Relaxed structures from a DFT study of Ge on Ga's site at the threading mixed (a+c) dislocation in GaN (P63mc)

They can include metastable forms and reference structures, such as a clean host or a free molecule. Learned potentials proposed many of the starting structures, and made any amorphous part.

The defect in the dipole's cell (Ga335GeN336, charge +1), relaxed in r2SCAN:
672
Lattice="19.2073 -19.3712 2.4399 18.9034 19.3712 -3.2153 0 0 10.3674" pbc="T T T"
N 16.953 11.998 -1.871
N 21.71 9.215 -1.779
N 20.169 11.986 -1.761
N 23.337 11.995 -1.796
N 15.477 14.847 -1.816
N 18.725 14.772 -1.662
Ga 13.678 10.164 -1.555
N 21.92 14.763 -1.64
Ga 28.033 7.461 -1.499
Ga 26.447 10.168 -1.371
N 20.627 17.537 -1.433
N 17.449 17.576 -1.445
Ga 16.893 10.119 -1.28
Ga 15.338 12.948 -1.322
Ga 24.91 7.426 -1.202
Ga 20.114 10.134 -1.152
Ga 23.298 10.16 -1.182
Ga 24.937 12.917 -1.188
Ga 26.619 4.719 -1.127
Ga 18.547 7.351 -1.144
Ga 21.756 7.389 -1.088
Ga 18.573 12.9 -1.132
Ga 21.774 12.907 -1.093
Ga 17.154 15.699 -1.004
Ga 20.335 4.613 -0.914
Ga 23.511 4.648 -0.94
Ga 20.36 15.671 -0.941
Ga 28.588 2.09 -0.799
Ga 25.454 1.912 -0.693
Ga 19.084 18.45 -0.714
Ga 35.337 0.968 -0.626
Ga 32.193 1.264 -0.623
Ga 19.141 1.822 -0.624
Ga 22.3 1.865 -0.632
Ga 30.31 -0.514 -0.499
N 32.616 4.798 -0.399
Ga 24.218 -0.891 -0.322
Ga 27.357 -0.811 -0.34
N 7.079 4.64 -0.281
Ga 12.85 0.538 -0.13
Ga 34.209 3.767 -0.098
N 10.353 4.575 -0.114
N 8.862 7.396 -0.064
Ga 26.213 -3.635 0.022
Ga 9.882 0.84 0.028
Ga 6.732 0.91 0.037
N 31.314 -4.392 0.118
Ga 3.568 0.917 0.05
N 10.524 10.208 0.097
Ga 29.489 -3.567 0.24
N 12.119 7.324 0.217
Ga 16.794 -3.797 0.318
Ga 5.446 3.694 0.263
Ga 8.655 3.663 0.33
N 29.578 4.8 0.281
N 13.718 4.408 0.401
N 27.99 7.467 0.44
N 13.722 10.182 0.418
Ga 7.212 6.468 0.454
Ga 11.927 3.575 0.555
Ga 10.429 6.412 0.638
N 15.329 7.284 0.588
N 26.408 10.182 0.573
N 15.374 12.972 0.646
Ga 31.275 -6.294 0.724
N 12.205 -4.768 0.727
Ga 31.208 4.069 0.718
N 24.895 7.417 0.744
N 16.917 10.125 0.686
Ga 15.4 -6.58 0.838
N 26.604 4.689 0.815
N 18.566 7.331 0.819
N 20.115 10.136 0.805
N 23.279 10.167 0.768
N 18.572 12.92 0.828
N 24.894 12.945 0.761
N 10.645 -7.435 0.885
N 17.13 4.504 0.925
Ga 29.611 6.609 0.906
N 21.762 7.375 0.866
Ga 12.082 9.205 0.864
N 21.749 12.929 0.861
N 33.478 -1.65 0.99
N 20.365 4.581 1.046
N 23.528 4.622 1.012
Ga 13.674 6.288 1.015
N 17.132 15.731 0.958
N 20.323 15.705 1.016
Ga 13.848 -9.258 1.085
Ga 28.018 9.277 1.066
Ga 13.696 12.054 1.069
N 7.55 -7.386 1.234
Ga 13.847 -4.054 1.188
Ga 33.124 -3.536 1.238
N 28.647 2.009 1.151
Ga 15.277 9.174 1.186
N 19.04 18.495 1.24
Ga 12.277 -6.577 1.338
N 9.225 -4.666 1.264
N 35.346 1.035 1.334
N 32.22 1.357 1.315
N 19.171 1.778 1.335
N 22.335 1.833 1.325
N 25.496 1.874 1.264
Ga 26.502 6.534 1.316
Ga 24.877 9.251 1.34
Ga 16.934 11.982 1.346
N 30.293 -0.533 1.427
N 16.013 1.633 1.35
Ga 28.196 3.835 1.412
Ga 16.952 6.399 1.401
Ga 18.51 9.2 1.4
Ga 23.339 11.993 1.437
Ga 15.452 14.799 1.396
Ga 10.69 -9.232 1.505
N 6.158 -4.607 1.491
Ga 20.189 6.451 1.546
Ga 23.37 6.48 1.518
Ga 21.715 9.226 1.451
Ga 20.156 11.978 1.465
N 11.2 -1.985 1.56
N 24.247 -0.926 1.632
N 27.375 -0.854 1.609
Ga 15.608 3.507 1.586
Ga 18.703 14.746 1.56
Ga 21.902 14.747 1.589
N 8.056 -1.85 1.68
N 14.761 -1.372 1.701
N 17.905 -1.061 1.722
N 21.085 -0.967 1.662
Ga 35.141 -0.856 1.74
Ga 18.812 3.651 1.742
Ga 25.137 3.733 1.68
Ga 9.162 -6.502 1.779
Ga 10.829 -3.821 1.848
N 4.893 -1.832 1.756
N 12.833 0.569 1.8
Ga 21.998 3.698 1.767
N 34.139 3.87 1.825
Ga 17.43 17.535 1.779
Ga 20.602 17.512 1.793
N 23.036 -3.713 1.945
Ga 32.112 -0.583 1.871
N 19.877 -3.751 2.021
N 26.243 -3.674 1.983
N 3.591 0.942 2.006
N 6.755 0.939 1.991
N 9.896 0.882 1.98
Ga 23.967 0.949 2.044
Ga 27.147 1.031 1.982
Ga 30.338 1.447 2.014
N 23.069 -14.726 2.126
Ga 7.764 -3.708 2.13
Ga 17.671 0.828 2.103
Ga 20.807 0.909 2.077
Ga 33.839 2.014 2.133
N 19.902 -14.721 2.199
N 21.626 -6.488 2.191
N 24.819 -6.46 2.171
Ga 4.629 -3.692 2.25
N 29.509 -3.561 2.183
Ga 14.655 0.575 2.246
N 5.468 3.719 2.221
N 21.632 -11.98 2.276
N 24.828 -11.97 2.253
N 23.271 -9.226 2.263
N 26.488 -9.198 2.32
N 28.058 -6.4 2.322
N 16.773 -3.885 2.255
Ga 29.04 -1.675 2.344
N 8.685 3.698 2.292
N 16.798 -14.652 2.405
N 18.48 -11.966 2.444
N 20.096 -9.246 2.365
N 18.477 -6.538 2.376
Ga 19.557 -1.885 2.439
Ga 22.718 -1.841 2.383
Ga 25.879 -1.793 2.376
Ga 12.875 -1.395 2.402
Ga 9.703 -1.003 2.382
Ga 6.519 -0.931 2.448
N 7.233 6.488 2.414
Ga 19.609 -18.455 2.527
Ga 16.392 -2.036 2.532
Ga 3.347 -0.925 2.486
N 11.96 3.597 2.513
N 31.082 3.771 2.535
N 16.943 -9.254 2.627
N 10.464 6.431 2.605
Ga 21.481 -15.687 2.729
N 31.342 -6.291 2.702
Ga 21.494 -4.622 2.69
Ga 24.67 -4.585 2.666
Ga 11.563 1.7 2.711
Ga 2.045 1.845 2.735
Ga 5.213 1.849 2.71
Ga 8.385 1.817 2.723
N 15.351 -11.928 2.769
Ga 23.24 -7.371 2.845
N 15.342 -6.561 2.777
Ga 27.926 -4.5 2.792
N 29.553 6.538 2.842
N 12.118 9.199 2.836
Ga 18.353 -15.68 2.853
Ga 23.227 -12.909 2.856
Ga 21.701 -10.153 2.943
Ga 24.877 -10.127 2.913
Ga 26.443 -7.329 2.899
Ga 18.391 -4.681 2.86
Ga 7.101 4.613 2.941
Ga 32.679 4.691 2.889
Ga 20.071 -12.918 2.951
Ga 28.086 -10.114 3.035
N 13.791 -9.24 3.023
Ga 20.093 -7.407 2.955
N 13.729 -3.783 3.007
N 13.735 6.298 2.993
N 27.972 9.242 3.006
N 13.718 12.069 3.043
Ga 18.56 -10.157 3.128
Ga 29.679 -7.274 3.137
Ga 10.36 4.531 3.099
Ga 16.955 -12.88 3.202
N 12.215 -11.897 3.221
Ga 16.973 -7.434 3.241
N 33.117 -3.525 3.195
Ga 8.852 7.379 3.153
N 15.308 9.173 3.157
N 12.215 -6.529 3.277
Ga 15.32 -4.72 3.332
N 28.103 3.747 3.349
N 26.45 6.488 3.26
N 24.852 9.232 3.286
Ga 10.49 10.193 3.309
N 16.953 11.999 3.313
N 10.64 -9.209 3.446
Ga 31.366 -4.429 3.356
N 16.979 6.379 3.367
Ga 12.081 7.298 3.427
N 18.524 9.197 3.362
N 21.71 9.216 3.405
N 20.168 11.988 3.423
N 23.336 11.996 3.387
N 15.476 14.851 3.369
Ga 15.424 -10.128 3.463
N 15.54 3.519 3.522
Ga 29.704 4.743 3.523
N 20.18 6.427 3.503
N 23.339 6.448 3.468
N 18.724 14.775 3.522
N 21.92 14.764 3.544
Ga 13.851 -12.773 3.62
N 25.072 3.68 3.627
Ga 13.758 4.418 3.638
Ga 13.678 10.165 3.629
Ga 13.842 -7.438 3.677
N 9.105 -6.465 3.722
N 35.104 -0.81 3.693
N 18.769 3.62 3.701
N 21.948 3.654 3.721
Ga 28.039 7.451 3.683
N 17.446 17.585 3.739
N 10.735 -3.741 3.783
N 32.085 -0.56 3.808
Ga 15.296 7.291 3.798
Ga 26.449 10.164 3.812
N 20.626 17.539 3.75
Ga 12.269 -10.098 3.884
N 27.083 0.974 3.943
Ga 16.893 10.12 3.904
Ga 15.338 12.95 3.862
Ga 12.35 -4.725 3.973
N 20.753 0.859 4.03
N 23.905 0.895 4
N 30.28 1.353 3.955
Ga 18.547 7.351 4.04
Ga 24.911 7.426 3.982
Ga 20.113 10.135 4.031
Ga 23.298 10.16 4.001
Ga 24.937 12.916 3.996
Ga 10.708 -7.413 4.131
N 7.699 -3.661 4.076
N 17.623 0.787 4.052
N 33.833 2.099 4.088
Ga 17.084 4.555 4.138
Ga 26.617 4.718 4.058
Ga 21.756 7.389 4.096
Ga 18.572 12.902 4.051
Ga 21.773 12.908 4.091
N 4.577 -3.653 4.201
Ga 33.465 -1.729 4.208
N 14.618 0.547 4.179
Ga 23.509 4.648 4.244
Ga 17.152 15.704 4.18
Ga 20.359 15.673 4.243
N 22.667 -1.893 4.337
N 25.833 -1.849 4.332
N 28.968 -1.761 4.3
N 12.823 -1.327 4.338
N 9.644 -0.952 4.341
Ga 20.334 4.613 4.269
N 19.506 -1.94 4.394
N 3.294 -0.883 4.441
N 6.46 -0.885 4.403
Ga 28.58 2.087 4.381
N 19.625 -18.42 4.483
Ga 7.575 -7.385 4.475
Ga 9.253 -4.69 4.508
N 16.39 -2.115 4.483
Ga 25.453 1.911 4.487
Ga 19.084 18.452 4.471
N 21.444 -4.664 4.642
N 24.643 -4.62 4.626
Ga 35.331 0.975 4.555
Ga 32.187 1.27 4.553
Ga 15.988 1.71 4.572
Ga 19.141 1.822 4.559
Ga 22.299 1.865 4.551
N 21.491 -15.662 4.682
Ga 6.151 -4.622 4.727
Ga 30.313 -0.526 4.667
N 11.5 1.782 4.669
N 1.991 1.887 4.689
N 5.165 1.89 4.665
N 8.343 1.865 4.679
N 18.34 -15.644 4.802
N 23.233 -12.893 4.81
N 23.219 -7.388 4.8
N 18.314 -4.741 4.805
N 27.919 -4.55 4.762
Ga 11.148 -2.071 4.794
Ga 27.357 -0.813 4.843
N 32.566 4.772 4.834
N 20.056 -12.904 4.901
N 21.683 -10.152 4.894
N 24.881 -10.123 4.87
N 20.046 -7.43 4.902
N 26.447 -7.344 4.863
Ga 8.025 -1.883 4.906
Ga 14.734 -1.286 4.938
Ga 17.884 -0.998 4.944
Ga 21.058 -0.928 4.889
Ga 24.218 -0.891 4.861
N 7.077 4.64 4.903
N 28.11 -10.113 5.001
Ga 4.866 -1.855 4.984
N 16.914 -12.865 5.142
N 18.519 -10.162 5.072
N 29.716 -7.288 5.111
Ga 12.85 0.538 5.054
Ga 34.164 3.785 5.081
N 10.352 4.575 5.07
N 8.861 7.396 5.12
Ga 18.093 -17.51 5.25
N 16.902 -7.47 5.184
Ga 23.011 -3.68 5.172
Ga 26.212 -3.636 5.205
Ga 9.881 0.841 5.212
Ga 3.567 0.917 5.234
Ga 6.731 0.911 5.221
N 15.202 -4.812 5.27
N 31.313 -4.389 5.302
Ga 19.863 -3.711 5.254
N 10.524 10.208 5.28
Ga 19.957 -14.757 5.436
Ga 23.108 -14.753 5.355
N 15.362 -10.159 5.403
Ga 21.625 -6.461 5.423
Ga 24.801 -6.433 5.398
Ga 29.487 -3.568 5.422
Ga 5.444 3.694 5.447
N 12.119 7.324 5.401
Ga 21.666 -11.991 5.509
Ga 24.841 -11.979 5.479
Ga 23.278 -9.216 5.493
Ga 26.475 -9.194 5.542
Ga 28.021 -6.384 5.54
Ga 16.794 -3.798 5.502
Ga 8.654 3.663 5.513
N 29.571 4.767 5.472
Ga 16.86 -14.71 5.644
N 13.774 -12.842 5.552
Ga 20.124 -9.236 5.602
N 13.767 -7.479 5.617
Ga 18.498 -6.507 5.617
N 13.718 4.408 5.585
Ga 7.211 6.468 5.637
N 27.991 7.459 5.622
N 13.722 10.181 5.602
Ga 18.536 -11.984 5.684
Ga 11.927 3.575 5.739
N 12.207 -10.138 5.823
Ga 10.429 6.412 5.822
N 15.329 7.284 5.772
N 26.41 10.179 5.757
N 15.374 12.972 5.83
Ga 16.991 -9.261 5.871
Ga 31.275 -6.293 5.907
N 12.204 -4.77 5.911
Ga 31.192 4.007 5.897
N 24.895 7.416 5.928
N 16.917 10.125 5.87
N 24.895 12.944 5.944
Ga 15.413 -11.965 6.013
Ga 15.4 -6.583 6.022
N 26.596 4.686 6.001
N 18.566 7.331 6.003
N 21.761 7.375 6.05
Ga 12.082 9.204 6.047
N 20.115 10.136 5.989
N 23.28 10.167 5.952
N 18.572 12.92 6.011
N 21.75 12.929 6.044
N 10.644 -7.437 6.07
N 17.13 4.504 6.109
Ga 29.612 6.588 6.075
N 17.132 15.731 6.141
N 33.481 -1.642 6.174
N 20.364 4.581 6.229
N 23.524 4.622 6.196
Ga 13.674 6.288 6.199
Ga 28.02 9.27 6.247
N 20.323 15.705 6.199
Ga 13.847 -9.263 6.265
N 28.637 1.998 6.338
Ga 13.696 12.054 6.253
N 7.55 -7.388 6.418
N 9.224 -4.666 6.448
Ga 13.846 -4.056 6.372
Ga 33.123 -3.534 6.422
N 25.492 1.873 6.446
Ga 15.277 9.174 6.369
N 19.04 18.494 6.424
Ga 12.276 -11.928 6.461
Ga 12.276 -6.579 6.521
N 35.327 1.059 6.52
N 32.182 1.393 6.497
N 16.013 1.633 6.534
N 19.17 1.778 6.519
N 22.334 1.832 6.509
Ga 26.501 6.532 6.499
Ga 24.878 9.25 6.523
Ga 16.934 11.982 6.53
N 30.3 -0.57 6.6
Ga 28.185 3.828 6.594
Ga 16.952 6.399 6.585
Ga 18.509 9.2 6.584
Ga 21.715 9.226 6.635
Ga 20.156 11.978 6.648
Ga 23.339 11.993 6.62
Ga 15.451 14.799 6.58
Ga 10.691 -9.236 6.689
N 6.158 -4.608 6.675
N 11.199 -1.985 6.744
Ga 20.189 6.451 6.729
Ga 23.37 6.48 6.701
Ga 18.703 14.745 6.743
N 21.085 -0.968 6.846
N 24.247 -0.927 6.816
N 27.377 -0.857 6.795
Ga 15.608 3.507 6.769
Ga 21.902 14.746 6.773
N 8.056 -1.85 6.863
N 4.893 -1.832 6.94
N 14.761 -1.372 6.885
N 17.905 -1.061 6.906
Ga 35.14 -0.846 6.924
Ga 18.811 3.651 6.926
Ga 25.131 3.732 6.864
Ga 9.162 -6.502 6.963
Ga 10.829 -3.822 7.032
N 12.833 0.569 6.984
Ga 21.995 3.697 6.951
Ga 17.43 17.533 6.963
Ga 20.602 17.511 6.978
N 23.036 -3.714 7.128
Ga 32.119 -0.587 7.056
N 34.092 3.917 7.076
N 18.038 -17.457 7.204
N 19.877 -3.752 7.205
N 26.243 -3.677 7.167
N 3.588 0.943 7.189
N 6.754 0.939 7.175
N 9.896 0.882 7.163
Ga 23.963 0.947 7.229
Ga 27.133 1.025 7.17
Ga 30.286 1.344 7.18
N 23.066 -14.726 7.31
Ga 7.764 -3.708 7.314
Ga 17.671 0.827 7.286
Ga 20.805 0.908 7.261
Ga 33.817 2.016 7.326
N 19.894 -14.722 7.386
N 24.827 -11.97 7.437
N 23.27 -9.226 7.447
N 21.625 -6.489 7.375
N 24.818 -6.461 7.355
N 16.772 -3.885 7.439
Ga 4.629 -3.692 7.434
N 29.506 -3.57 7.367
Ga 14.655 0.575 7.43
N 5.466 3.719 7.405
N 21.63 -11.981 7.46
N 20.095 -9.247 7.549
N 26.487 -9.2 7.503
N 28.057 -6.403 7.505
Ga 29.035 -1.691 7.536
N 8.684 3.698 7.476
N 16.774 -14.66 7.596
N 18.476 -11.969 7.629
N 18.476 -6.539 7.56
Ga 19.556 -1.885 7.623
Ga 22.717 -1.842 7.567
Ga 25.878 -1.797 7.56
Ga 12.875 -1.396 7.586
Ga 9.703 -1.003 7.566
Ga 6.519 -0.931 7.631
N 7.233 6.487 7.597
Ga 19.606 -18.454 7.71
Ga 16.392 -2.037 7.715
Ga 3.347 -0.925 7.67
N 11.96 3.596 7.697
N 16.94 -9.257 7.813
Ga 24.669 -4.586 7.85
N 31.137 3.897 7.753
N 10.464 6.431 7.788
Ga 21.476 -15.687 7.912
N 31.342 -6.292 7.885
Ga 21.494 -4.623 7.874
Ga 11.563 1.7 7.895
Ga 2.043 1.845 7.92
Ga 5.212 1.849 7.894
Ga 8.384 1.817 7.906
Ga 18.339 -15.681 8.031
Ga 23.226 -12.909 8.04
N 15.338 -11.939 7.957
Ga 23.239 -7.372 8.029
N 15.342 -6.562 7.961
Ga 18.391 -4.682 8.043
Ga 27.924 -4.505 7.977
N 29.546 6.556 8.015
N 12.118 9.198 8.02
Ga 20.068 -12.919 8.134
Ga 21.7 -10.153 8.126
Ga 24.876 -10.127 8.096
Ga 20.092 -7.408 8.138
Ga 26.442 -7.331 8.083
Ga 7.1 4.613 8.125
Ge 32.677 4.745 8.084
Ga 28.086 -10.114 8.219
N 13.789 -9.242 8.205
N 13.728 -3.784 8.19
N 13.735 6.298 8.177
N 27.972 9.248 8.188
N 13.718 12.068 8.226
Ga 18.558 -10.159 8.311
Ga 29.679 -7.275 8.321
Ga 10.36 4.531 8.282
Ga 8.852 7.379 8.336
N 15.308 9.173 8.341
Ga 16.948 -12.881 8.377
N 12.215 -11.905 8.409
Ga 16.971 -7.436 8.424
N 33.116 -3.524 8.377
N 26.451 6.489 8.444
N 12.215 -6.53 8.461
Ga 15.319 -4.72 8.515
Ga 31.367 -4.432 8.541
N 28.116 3.751 8.53
N 18.524 9.196 8.545
N 24.852 9.232 8.47
Ga 10.49 10.193 8.492
Ga 15.417 -10.136 8.64
N 10.64 -9.212 8.631
N 16.979 6.379 8.551
Ga 12.08 7.298 8.611
N 15.54 3.519 8.706
Ga 29.683 4.782 8.721
N 20.181 6.427 8.687
N 23.339 6.447 8.652
Ga 13.836 -12.809 8.781
N 25.076 3.68 8.811
Ga 13.758 4.418 8.822
Ga 13.841 -7.44 8.86
N 9.105 -6.466 8.906
N 35.106 -0.81 8.875
N 18.769 3.62 8.884
N 21.95 3.655 8.905
N 10.735 -3.741 8.967
N 32.085 -0.559 8.988
Ga 15.296 7.29 8.982
Ga 12.269 -10.104 9.061
N 27.086 0.978 9.128
N 30.285 1.362 9.119
Ga 12.35 -4.726 9.156
N 17.623 0.787 9.236
N 20.754 0.859 9.214
N 23.907 0.895 9.184
Ga 10.708 -7.415 9.313
N 7.699 -3.661 9.26
N 33.837 2.094 9.267
Ga 17.084 4.555 9.322
N 4.578 -3.654 9.385
Ga 33.464 -1.729 9.394
N 14.618 0.547 9.363
N 22.667 -1.893 9.521
N 25.834 -1.848 9.515
N 28.973 -1.756 9.487
N 12.823 -1.327 9.522
N 9.645 -0.953 9.525
N 19.506 -1.94 9.577
N 3.294 -0.883 9.624
N 6.461 -0.885 9.587
N 19.618 -18.416 9.667
Ga 7.576 -7.387 9.658
Ga 9.253 -4.691 9.692
N 16.39 -2.115 9.666
N 21.444 -4.664 9.826
N 24.643 -4.62 9.81
Ga 15.988 1.71 9.756
N 5.166 1.889 9.849
N 21.486 -15.662 9.866
Ga 6.152 -4.623 9.911
N 27.92 -4.549 9.947
N 11.5 1.782 9.853
N 1.993 1.887 9.873
N 8.344 1.865 9.863
N 18.324 -15.64 9.983
N 23.232 -12.893 9.994
N 23.22 -7.388 9.984
N 26.448 -7.344 10.047
N 18.314 -4.741 9.988
Ga 11.148 -2.071 9.977
N 20.056 -12.903 10.084
N 21.683 -10.152 10.077
N 24.881 -10.124 10.054
N 20.046 -7.429 10.085
Ga 8.025 -1.884 10.09
Ga 14.734 -1.286 10.122
Ga 17.884 -0.997 10.127
Ga 21.059 -0.928 10.072
N 28.11 -10.113 10.185
Ga 4.866 -1.855 10.168
N 16.915 -12.856 10.32
N 18.519 -10.16 10.256
N 29.716 -7.288 10.294
Ga 18.088 -17.506 10.437
N 16.901 -7.468 10.367
Ga 19.863 -3.71 10.437
Ga 23.011 -3.679 10.355
Ga 23.106 -14.753 10.539
N 15.202 -4.81 10.453
Ga 19.954 -14.756 10.618
N 15.358 -10.156 10.583
Ga 21.626 -6.461 10.607
Ga 24.802 -6.433 10.581
Ga 21.666 -11.99 10.693
Ga 24.841 -11.979 10.663
Ga 23.278 -9.215 10.677
Ga 26.475 -9.194 10.726
Ga 28.022 -6.383 10.724
Ga 16.875 -14.691 10.839
N 13.784 -12.854 10.755
Ga 20.125 -9.235 10.786
N 13.767 -7.476 10.8
Ga 18.499 -6.506 10.801
Ga 18.54 -11.979 10.868
N 12.212 -10.135 11.002
Ga 16.992 -9.258 11.053
Ga 15.436 -11.947 11.202
Ga 12.255 -11.909 11.656
N 18.04 -17.456 12.389
